Relaxed crystal structures

BeF2 (P41212), relaxed in r2SCAN:
{"group": "P4_12_12", "cell": {"a": 4.692, "c": 6.348}, "sites": [["Be", "4a", 0.1842, 0.1842, 0], ["F", "8b", 0.1326, 0.767, 0.4434]]}

BeF2 (Fd-3m), relaxed in r2SCAN:
{"group": "Fd-3m", "origin": 2, "cell": {"a": 7.126}, "sites": [["Be", "8a", 0.125, 0.125, 0.125], ["F", "16c", 0, 0, 0]]}

BeF2 (I-43m), relaxed in r2SCAN:
{"group": "I-43m", "cell": {"a": 8.319}, "sites": [["Be", "12d", 0.25, 0.5, 0], ["F", "24g", 0.1431, 0.1431, 0.4486]]}

BeF2 (I-4m2), relaxed in r2SCAN:
{"group": "I-4m2", "cell": {"a": 6.901, "c": 11.604}, "sites": [["Be", "2a", 0, 0, 0], ["Be", "8i", 0.2058, 0, 0.2122], ["F", "8i", 0.1812, 0, 0.0789], ["F", "4e", 0, 0, 0.2658], ["F", "8h", 0.3168, 0.8168, 0.25]]}

BeF2 (I213), relaxed in r2SCAN:
{"group": "I2_13", "cell": {"a": 8.035}, "sites": [["Be", "12b", 0.2258, 0, 0.25], ["F", "24c", 0.1273, 0.3326, 0.1018]]}

BeF2 (I-4), relaxed in r2SCAN:
{"group": "I-4", "cell": {"a": 7.173, "c": 10.789}, "sites": [["Be", "2c", 0, 0.5, 0.25], ["Be", "8g", 0.0475, 0.1798, 0.0871], ["F", "8g", 0.0904, 0.3477, 0.1683], ["F", "8g", 0.2127, 0.1245, 0], ["F", "4e", 0, 0, 0.1633]]}

BeF2 (P3121), relaxed in PBEsol:
{"group": "P3_121", "cell": {"a": 4.757, "c": 5.206}, "sites": [["Be", "3a", 0.4699, 0, "1/3"], ["F", "6c", 0.4151, 0.2678, 0.2142]]}

BeF2 (I-4), relaxed in PBEsol:
{"group": "I-4", "cell": {"a": 7.285, "c": 10.821}, "sites": [["Be", "2c", 0, 0.5, 0.25], ["Be", "8g", 0.0418, 0.1784, 0.087], ["F", "8g", 0.0814, 0.3453, 0.1682], ["F", "8g", 0.207, 0.1288, 0], ["F", "4e", 0, 0, 0.1637]]}

BeF2 (Immm), relaxed in r2SCAN:
{"group": "Immm", "cell": {"a": 8.741, "b": 5.063, "c": 15.911}, "sites": [["Be", "4i", 0, 0, 0.0687], ["Be", "8m", 0.163, 0, 0.2228], ["F", "4g", 0, 0.2226, 0], ["F", "8m", 0.1426, 0, 0.1255], ["F", "4i", 0, 0, 0.2617], ["F", "8k", 0.25, 0.25, 0.25]]}

BeF2 (P63/mmc), relaxed in r2SCAN:
{"group": "P6_3/mmc", "cell": {"a": 8.758, "c": 5.037}, "sites": [["Be", "6h", 0.4418, 0.8836, 0.25], ["F", "6h", 0.2381, 0.4762, 0.25], ["F", "6g", 0.5, 0, 0]]}
